Relaxed structures: I41/amd Sn(110) on I4/m Ti4O5(100)

8 cells of Sn(110) on 4 of Ti4O5(100), with [1-13] along [010]; the film is strained by +4.6% and −0.7% in the plane and −1.2% along its normal. The learned potential PET-MAD placed the film on the substrate, for up to three pairs of terminations. DFT then relaxed up to 6 Å on each side of the interface, with the rest of the substrate held and the rest of the film rigid, and the same atoms of each slab alone.

The interface (O80Sn48Ti64), relaxed in r2SCAN+rVV10:
192
Lattice="0 6.5905 0 -16.5731 0 0 0 0 38.4" pbc="T T F"
O -12.441 6.393 7.149
O -8.297 6.393 7.149
O -4.154 6.393 7.149
O -0.011 6.393 7.149
O -14.506 4.443 7.584
O -10.363 4.443 7.584
O -6.219 4.443 7.584
O -2.076 4.443 7.584
Ti -12.437 4.641 7.749
Ti -8.293 4.641 7.749
Ti -4.15 4.641 7.749
Ti -0.007 4.641 7.749
O -12.432 2.63 8.089
O -8.288 2.63 8.089
O -4.145 2.63 8.089
O -0.002 2.63 8.089
Ti -14.504 2.627 8.441
Ti -10.361 2.627 8.441
Ti -6.217 2.627 8.441
Ti -2.074 2.627 8.441
Ti -12.434 0.729 8.695
Ti -8.291 0.729 8.695
Ti -4.148 0.729 8.695
Ti -0.004 0.729 8.695
O -14.507 0.626 8.98
O -10.364 0.626 8.98
O -6.221 0.626 8.98
O -2.077 0.626 8.98
Ti -14.506 5.144 9.594
Ti -10.362 5.144 9.594
Ti -6.219 5.144 9.594
Ti -2.076 5.144 9.594
O -12.434 5.324 9.585
O -8.291 5.324 9.585
O -4.148 5.324 9.585
O -0.005 5.324 9.585
O -14.503 3.25 10.232
O -10.36 3.25 10.232
O -6.217 3.25 10.232
O -2.074 3.25 10.232
O -12.431 1.234 10.805
O -8.288 1.234 10.805
O -4.144 1.234 10.805
O -0.001 1.234 10.805
Ti -14.503 1.39 10.975
Ti -10.36 1.39 10.975
Ti -6.216 1.39 10.975
Ti -2.073 1.39 10.975
Ti -16.569 5.874 11.643
Ti -12.426 5.874 11.643
Ti -8.282 5.874 11.643
Ti -4.139 5.874 11.643
O -14.497 6.01 11.559
O -10.354 6.01 11.559
O -6.211 6.01 11.559
O -2.068 6.01 11.559
Ti -14.504 4.013 12.078
Ti -10.361 4.013 12.078
Ti -6.218 4.013 12.078
Ti -2.074 4.013 12.078
O -12.43 3.894 12.269
O -8.287 3.894 12.269
O -4.143 3.894 12.269
O 0 3.894 12.269
Ti -12.43 1.87 12.808
Ti -8.287 1.87 12.808
Ti -4.143 1.87 12.808
Ti 0 1.87 12.808
O -14.501 2.041 12.925
O -10.358 2.041 12.925
O -6.215 2.041 12.925
O -2.072 2.041 12.925
O -12.43 0 13.524
O -8.287 0 13.524
O -4.143 0 13.524
O 0 0 13.524
O -14.501 4.55 14.123
O -10.358 4.55 14.123
O -6.215 4.55 14.123
O -2.072 4.55 14.123
Ti -16.566 4.738 14.202
Ti -12.43 4.746 14.189
Ti -8.293 4.74 14.178
Ti -4.147 4.731 14.212
O -16.565 2.71 14.761
O -12.447 2.725 14.758
O -8.309 2.709 14.761
O -4.14 2.694 14.761
Ti -14.505 2.583 14.986
Ti -10.397 2.608 14.974
Ti -6.234 2.566 14.955
Ti -2.059 2.594 14.96
O -6.189 0.535 15.396
Ti -16.562 0.748 15.444
Ti -4.168 0.726 15.431
Ti -8.212 0.754 15.443
O -14.501 0.556 15.498
O -10.332 0.61 15.53
O -2.078 0.586 15.526
Ti -12.435 0.773 15.458
Ti -14.515 5.138 16.075
Ti -10.366 5.208 16.09
Ti -6.184 5.154 16.06
Ti -2.071 5.164 16.091
O -8.269 5.372 16.145
O -12.445 5.399 16.186
O -4.132 5.365 16.208
O -0.003 5.373 16.192
O -6.191 3.339 16.806
O -2.064 3.317 16.821
O -14.494 3.403 16.836
O -10.382 3.368 16.836
Ti -6.233 1.435 17.318
Ti -14.49 1.558 17.366
O -8.313 1.236 17.478
O -4.137 1.232 17.464
O -16.544 1.252 17.485
O -12.454 1.304 17.521
Ti -2.036 1.448 17.464
Ti -10.391 1.502 17.456
O -14.499 5.963 18.025
O -6.234 5.978 17.986
O -2.055 5.986 18.042
O -10.425 6.055 18.018
Ti -8.368 5.83 18.22
Ti -16.519 5.869 18.303
Ti -12.484 5.909 18.303
Ti -4.154 5.858 18.333
O -8.227 3.864 18.592
O -4.157 3.924 18.718
Ti -2.077 3.981 18.746
Ti -10.267 4.081 18.723
O -16.57 3.948 18.794
Ti -6.199 4.016 18.776
O -12.385 4.038 18.878
O -6.222 2.033 19.245
Ti -4.094 2.062 19.315
O -14.485 2.277 19.281
Ti -14.503 4.288 19.336
Ti -8.275 2.046 19.417
O -2.083 2.034 19.427
Ti -0.047 2.109 19.368
Ti -12.354 2.181 19.421
O -10.301 2.151 19.416
Sn -8.795 6.06 20.922
Sn -16.093 6.267 21.012
Sn -12.907 6.446 21.027
Sn -4.763 0.033 21.097
Sn -2.475 4.835 21.432
Sn -6.652 4.094 21.541
Sn -14.349 3.768 22.212
Sn -0.369 2.273 22.285
Sn -11.399 2.521 22.356
Sn -8.526 1.992 22.517
Sn -10.866 5.346 22.74
Sn -2.822 0.897 23.217
Sn -4.376 3.465 23.37
Sn -14.23 0.88 23.506
Sn -6.764 6.351 23.523
Sn -0.48 5.146 23.661
Sn -14.199 4.774 25.112
Sn -12.195 2.43 25.229
Sn -8.212 4.213 25.209
Sn -10.295 0.031 25.335
Sn -0.077 1.087 25.322
Sn -4.08 5.812 25.309
Sn -6.134 2.039 25.406
Sn -2.018 3.37 25.469
Sn -8.138 0.787 27.356
Sn -14.353 1.611 27.356
Sn -3.995 2.435 27.356
Sn -10.21 3.258 27.356
Sn -16.424 4.082 27.356
Sn -6.066 4.906 27.356
Sn -12.281 5.73 27.356
Sn -1.923 6.554 27.356
Sn -5.033 0.38 29.411
Sn -11.248 1.204 29.411
Sn -0.889 2.027 29.411
Sn -7.104 2.851 29.411
Sn -13.319 3.675 29.411
Sn -2.961 4.499 29.411
Sn -9.176 5.323 29.411
Sn -15.391 6.147 29.411
Sn -13.319 0.371 31.375
Sn -2.961 1.195 31.375
Sn -9.175 2.018 31.375
Sn -15.39 2.842 31.375
Sn -5.032 3.666 31.375
Sn -11.247 4.49 31.375
Sn -0.889 5.314 31.375
Sn -7.104 6.138 31.375

The strained slab of I41/amd Sn(110) alone (Sn48), relaxed in r2SCAN+rVV10:
48
Lattice="0 6.5905 0 -16.5731 0 0 0 0 25.6" pbc="T T F"
Sn -8.165 5.117 7.296
Sn -5.707 0.17 7.446
Sn -11.889 0.812 7.688
Sn -14.72 6.305 7.68
Sn -6.96 2.668 8.293
Sn -3.281 5.564 9.009
Sn -16.248 1.556 9.441
Sn -10.26 5.66 9.364
Sn -11.594 3.091 9.486
Sn -14.556 3.98 9.466
Sn -2.774 1.655 10.064
Sn -6.981 6.159 10.124
Sn -5.055 3.528 10.312
Sn -13.373 0.409 10.396
Sn -8.895 2.05 10.431
Sn -0.644 5.05 10.531
Sn -3.748 5.775 12.155
Sn -10.045 6.456 12.237
Sn -16.16 0.714 12.299
Sn -5.794 1.466 12.318
Sn -12.083 2.421 12.326
Sn -7.968 4.15 12.272
Sn -14.098 4.732 12.306
Sn -1.633 2.973 12.401
Sn -7.926 0.737 14.336
Sn -14.141 1.561 14.336
Sn -3.783 2.384 14.336
Sn -9.998 3.208 14.336
Sn -16.213 4.032 14.336
Sn -5.854 4.856 14.336
Sn -12.069 5.68 14.336
Sn -1.711 6.503 14.336
Sn -4.821 0.33 16.39
Sn -11.036 1.153 16.39
Sn -0.678 1.977 16.39
Sn -6.893 2.801 16.39
Sn -13.107 3.625 16.39
Sn -2.749 4.449 16.39
Sn -8.964 5.273 16.39
Sn -15.179 6.096 16.39
Sn -13.107 0.321 18.355
Sn -2.749 1.145 18.355
Sn -8.964 1.968 18.355
Sn -15.179 2.792 18.355
Sn -4.821 3.616 18.355
Sn -11.036 4.44 18.355
Sn -0.677 5.263 18.355
Sn -6.892 6.087 18.355

The interface (O80Sn48Ti64), relaxed in r2SCAN+rVV10:
192
Lattice="0 6.5905 0 -16.5731 0 0 0 0 38.4" pbc="T T F"
O -14.504 0.4 6.924
O -10.361 0.4 6.924
O -6.218 0.4 6.924
O -2.074 0.4 6.924
Ti -12.436 0.382 7.179
Ti -8.293 0.382 7.179
Ti -4.15 0.382 7.179
Ti -0.006 0.382 7.179
O -12.446 5.044 7.418
O -8.303 5.044 7.418
O -4.16 5.044 7.418
O -0.017 5.044 7.418
Ti -14.517 4.974 7.723
Ti -10.374 4.974 7.723
Ti -6.231 4.974 7.723
Ti -2.087 4.974 7.723
O -14.512 3.113 8.198
O -10.369 3.113 8.198
O -6.226 3.113 8.198
O -2.083 3.113 8.198
Ti -14.504 1.313 8.798
Ti -10.361 1.313 8.798
Ti -6.217 1.313 8.798
Ti -2.074 1.313 8.798
O -12.43 1.316 8.912
O -8.287 1.316 8.912
O -4.144 1.316 8.912
O -0.001 1.316 8.912
Ti -16.562 5.826 9.444
Ti -12.419 5.826 9.444
Ti -8.275 5.826 9.444
Ti -4.132 5.826 9.444
O -14.49 5.963 9.562
O -10.347 5.963 9.562
O -6.203 5.963 9.562
O -2.06 5.963 9.562
Ti -14.508 3.972 10.025
Ti -10.365 3.972 10.025
Ti -6.222 3.972 10.025
Ti -2.079 3.972 10.025
O -12.435 3.885 10.277
O -8.292 3.885 10.277
O -4.149 3.885 10.277
O -0.005 3.885 10.277
O -14.504 2.007 10.827
O -10.36 2.007 10.827
O -6.217 2.007 10.827
O -2.074 2.007 10.827
Ti -12.43 1.8 10.895
Ti -8.287 1.8 10.895
Ti -4.143 1.8 10.895
Ti 0 1.8 10.895
O -12.43 6.523 11.461
O -8.286 6.523 11.461
O -4.143 6.523 11.461
O 0 6.523 11.461
O -14.501 4.55 12.088
O -10.358 4.55 12.088
O -6.215 4.55 12.088
O -2.072 4.55 12.088
Ti -12.43 4.72 12.205
Ti -8.287 4.72 12.205
Ti -4.143 4.72 12.205
Ti 0 4.72 12.205
O -12.43 2.696 12.744
O -8.287 2.696 12.744
O -4.143 2.696 12.744
O 0 2.696 12.744
Ti -14.501 2.579 12.914
Ti -10.358 2.579 12.914
Ti -6.215 2.579 12.914
Ti -2.072 2.579 12.914
Ti -12.43 0.716 13.359
Ti -8.287 0.716 13.359
Ti -4.143 0.716 13.359
Ti 0 0.716 13.359
O -14.501 0.599 13.53
O -10.358 0.599 13.53
O -6.215 0.599 13.53
O -2.072 0.599 13.53
Ti -14.496 5.163 14.034
Ti -10.374 5.16 14.048
Ti -6.219 5.165 14.034
Ti -2.055 5.167 14.037
O -16.562 5.343 14.173
O -12.434 5.347 14.181
O -8.296 5.336 14.171
O -4.135 5.336 14.167
O -10.366 3.327 14.796
O -6.218 3.342 14.785
O -2.068 3.321 14.772
O -14.499 3.353 14.799
O -8.283 1.278 15.426
O -4.156 1.283 15.409
O -0.001 1.298 15.439
Ti -14.488 1.497 15.405
Ti -6.223 1.472 15.429
O -12.415 1.297 15.471
Ti -10.346 1.464 15.498
Ti -2.09 1.452 15.476
O -14.496 6.042 15.995
O -10.378 6.001 16.015
O -6.215 5.999 15.989
O -2.042 6.001 16.006
Ti -16.532 5.925 16.245
Ti -8.301 5.886 16.231
Ti -4.126 5.899 16.22
Ti -12.457 5.915 16.262
Ti -2.091 4.037 16.663
Ti -14.498 4.105 16.728
Ti -10.332 4.06 16.717
Ti -6.23 4.071 16.719
O -8.295 3.845 16.76
O -12.408 3.89 16.775
O -4.144 3.866 16.752
O -0.024 3.918 16.774
Ti -4.071 1.832 17.425
O -14.507 2.124 17.391
O -6.21 2.063 17.443
O -2.008 2.053 17.44
Ti -8.342 1.78 17.461
Ti -16.484 1.892 17.477
Ti -12.534 1.908 17.539
O -10.41 2.078 17.51
O -16.509 0.134 18.09
O -12.479 0.139 18.119
O -8.284 0.052 18.104
O -4.131 0.091 18.075
O -2.047 4.564 18.598
Ti -8.221 4.782 18.628
Ti -4.212 4.847 18.618
Ti -16.533 4.875 18.646
Ti -12.444 4.866 18.594
O -10.426 4.6 18.691
O -14.497 4.657 18.669
O -6.197 4.707 18.701
O -4.137 2.779 19.247
O -8.25 2.714 19.293
Ti -6.237 2.778 19.308
O -16.47 2.854 19.257
O -12.613 2.89 19.303
Ti -2.163 2.745 19.373
Ti -10.195 2.766 19.431
Ti -14.553 3.197 20.035
Sn -1.781 0.166 20.587
Sn -10.506 0.444 21.077
Sn -4.421 5.464 21.434
Sn -8.364 4.971 21.494
Sn -6.225 1.237 21.679
Sn -16.192 5.105 21.704
Sn -14.829 1.054 21.834
Sn -2.198 2.882 22.136
Sn -13.002 3.594 22.549
Sn -10.165 2.998 22.654
Sn -12.552 6.378 22.97
Sn -6.208 4.019 23.363
Sn -8.461 0.547 23.55
Sn -2.249 5.733 23.459
Sn -4.206 1.6 23.8
Sn -16.4 2.61 23.765
Sn -13.42 2.867 25.426
Sn -9.636 4.669 25.398
Sn -15.661 4.989 25.515
Sn -5.353 6.065 25.547
Sn -11.637 0.408 25.633
Sn -7.533 2.485 25.649
Sn -3.338 3.801 25.619
Sn -1.039 0.73 25.668
Sn -3.285 0.4 27.597
Sn -9.5 1.224 27.597
Sn -15.715 2.047 27.597
Sn -5.357 2.871 27.597
Sn -11.572 3.695 27.597
Sn -1.214 4.519 27.597
Sn -7.429 5.343 27.597
Sn -13.643 6.166 27.597
Sn -6.395 0.816 29.652
Sn -12.61 1.64 29.652
Sn -2.252 2.464 29.652
Sn -8.467 3.288 29.652
Sn -14.682 4.112 29.652
Sn -4.323 4.935 29.652
Sn -10.538 5.759 29.652
Sn -0.18 6.583 29.652
Sn -14.681 0.807 31.616
Sn -4.323 1.631 31.616
Sn -10.538 2.455 31.616
Sn -0.18 3.279 31.616
Sn -6.395 4.103 31.616
Sn -12.61 4.926 31.616
Sn -2.251 5.75 31.616
Sn -8.466 6.574 31.616

The interface (O80Sn48Ti64), relaxed in r2SCAN+rVV10:
192
Lattice="0 6.5905 0 -16.5731 0 0 0 0 38.4" pbc="T T F"
O -14.751 4.513 6.984
O -10.608 4.513 6.984
O -6.465 4.513 6.984
O -2.321 4.513 6.984
Ti -12.723 4.612 7.337
Ti -8.58 4.612 7.337
Ti -4.436 4.612 7.337
Ti -0.293 4.612 7.337
O -12.607 2.59 7.632
O -8.464 2.59 7.632
O -4.321 2.59 7.632
O -0.178 2.59 7.632
Ti -14.651 2.771 7.982
Ti -10.508 2.771 7.982
Ti -6.365 2.771 7.982
Ti -2.221 2.771 7.982
O -14.702 0.748 8.446
Ti -12.628 0.749 8.449
O -10.559 0.748 8.446
Ti -8.485 0.749 8.449
O -6.416 0.748 8.446
Ti -4.342 0.749 8.449
O -2.273 0.748 8.446
Ti -0.198 0.749 8.449
Ti -14.536 5.277 8.97
Ti -10.393 5.277 8.97
Ti -6.25 5.277 8.97
Ti -2.106 5.277 8.97
O -12.471 5.342 9.201
O -8.328 5.342 9.201
O -4.184 5.342 9.201
O -0.041 5.342 9.201
O -14.655 3.343 9.792
O -10.511 3.343 9.792
O -6.368 3.343 9.792
O -2.225 3.343 9.792
O -12.654 1.314 10.396
O -8.511 1.314 10.396
O -4.368 1.314 10.396
O -0.224 1.314 10.396
Ti -14.744 1.406 10.531
Ti -10.601 1.406 10.531
Ti -6.458 1.406 10.531
Ti -2.314 1.406 10.531
O -14.532 5.955 11.037
O -10.389 5.955 11.037
O -6.246 5.955 11.037
O -2.102 5.955 11.037
Ti -12.445 5.976 11.192
Ti -8.302 5.976 11.192
Ti -4.158 5.976 11.192
Ti -0.015 5.976 11.192
Ti -14.606 3.962 11.657
Ti -10.462 3.962 11.657
Ti -6.319 3.962 11.657
Ti -2.176 3.962 11.657
O -12.515 3.96 11.83
O -8.372 3.96 11.83
O -4.229 3.96 11.83
O -0.086 3.96 11.83
Ti -12.43 1.87 12.375
Ti -8.287 1.87 12.375
Ti -4.143 1.87 12.375
Ti 0 1.87 12.375
O -14.501 2.041 12.492
O -10.358 2.041 12.492
O -6.215 2.041 12.492
O -2.072 2.041 12.492
O -12.43 0 13.091
O -8.287 0 13.091
O -4.143 0 13.091
O 0 0 13.091
O -14.501 4.55 13.69
O -10.358 4.55 13.69
O -6.215 4.55 13.69
O -2.072 4.55 13.69
Ti -12.43 4.72 13.807
Ti -8.287 4.72 13.807
Ti -4.143 4.72 13.807
Ti 0 4.72 13.807
O -12.472 2.706 14.335
O -8.326 2.695 14.33
O -4.188 2.704 14.335
O -0.041 2.682 14.338
Ti -14.555 2.595 14.515
Ti -10.411 2.587 14.529
Ti -6.271 2.578 14.53
Ti -2.131 2.597 14.508
O -10.34 0.58 15.047
O -6.208 0.574 15.047
Ti -16.559 0.683 14.968
Ti -12.391 0.735 14.976
Ti -8.266 0.719 14.985
Ti -4.16 0.734 14.976
O -14.488 0.604 15.077
O -2.079 0.606 15.111
Ti -14.534 5.187 15.632
Ti -10.351 5.18 15.639
Ti -6.295 5.177 15.643
Ti -2.103 5.166 15.65
O -0.024 5.335 15.794
O -12.432 5.383 15.79
O -8.312 5.361 15.793
O -4.181 5.367 15.794
O -14.505 3.335 16.377
O -10.352 3.346 16.387
O -6.243 3.342 16.383
O -2.116 3.318 16.377
O -8.313 1.214 17.004
O -0.017 1.224 16.987
O -12.406 1.272 17.017
O -4.21 1.273 17.049
Ti -14.473 1.474 17.024
Ti -10.317 1.459 16.978
Ti -6.303 1.46 16.983
Ti -2.138 1.471 17.064
O -14.512 5.995 17.577
O -10.376 5.978 17.593
O -6.256 5.977 17.595
O -2.071 5.974 17.6
Ti -4.13 5.842 17.84
Ti -16.553 5.846 17.897
Ti -12.47 5.858 17.904
Ti -8.325 5.991 18.106
O -12.408 3.946 18.321
O -8.28 3.929 18.28
O -0.039 3.929 18.322
Ti -14.487 4.008 18.287
Ti -10.27 3.99 18.317
Ti -6.318 3.98 18.302
Ti -2.155 3.981 18.305
O -4.223 3.953 18.357
O -10.296 2.105 18.912
O -6.304 2.115 18.918
Ti -12.496 2.022 19.006
Ti -0.001 2.027 19.025
O -14.529 2.091 18.973
Ti -4.053 2.074 19.003
O -2.042 2.063 18.997
O -12.449 0.198 19.43
O -4.154 0.187 19.434
O -0.035 0.179 19.405
O -8.286 0.376 19.571
Ti -8.302 2.286 19.592
Sn -14.868 4.945 21.042
Sn -9.757 4.695 21.063
Sn -2.331 4.341 21.203
Sn -6.574 4.492 21.235
Sn -12.481 3.155 21.605
Sn -4.329 6.49 21.599
Sn -16.539 2.348 21.799
Sn -10.669 0.618 22.297
Sn -4.448 2.721 22.438
Sn -8.168 2.177 22.532
Sn -13.191 6.033 23.107
Sn -0.342 4.91 23.339
Sn -1.955 0.905 23.518
Sn -14.335 2.16 23.723
Sn -7.185 6.052 23.722
Sn -10.556 3.905 23.791
Sn -5.412 1.352 25.206
Sn -7.558 3.482 25.333
Sn -3.429 5.452 25.382
Sn -9.767 6.3 25.356
Sn -15.923 0.395 25.534
Sn -1.446 3.093 25.5
Sn -13.905 4.555 25.486
Sn -11.72 1.901 25.553
Sn -7.604 0.368 27.489
Sn -13.819 1.192 27.489
Sn -3.461 2.016 27.489
Sn -9.676 2.84 27.489
Sn -15.89 3.664 27.489
Sn -5.532 4.487 27.489
Sn -11.747 5.311 27.489
Sn -1.389 6.135 27.489
Sn -10.714 0.785 29.544
Sn -0.355 1.609 29.544
Sn -6.57 2.433 29.544
Sn -12.785 3.257 29.544
Sn -2.427 4.08 29.544
Sn -8.642 4.904 29.544
Sn -14.857 5.728 29.544
Sn -4.499 6.552 29.544
Sn -2.427 0.776 31.508
Sn -8.642 1.6 31.508
Sn -14.857 2.424 31.508
Sn -4.498 3.248 31.508
Sn -10.713 4.071 31.508
Sn -0.355 4.895 31.508
Sn -6.57 5.719 31.508
Sn -12.785 6.543 31.508
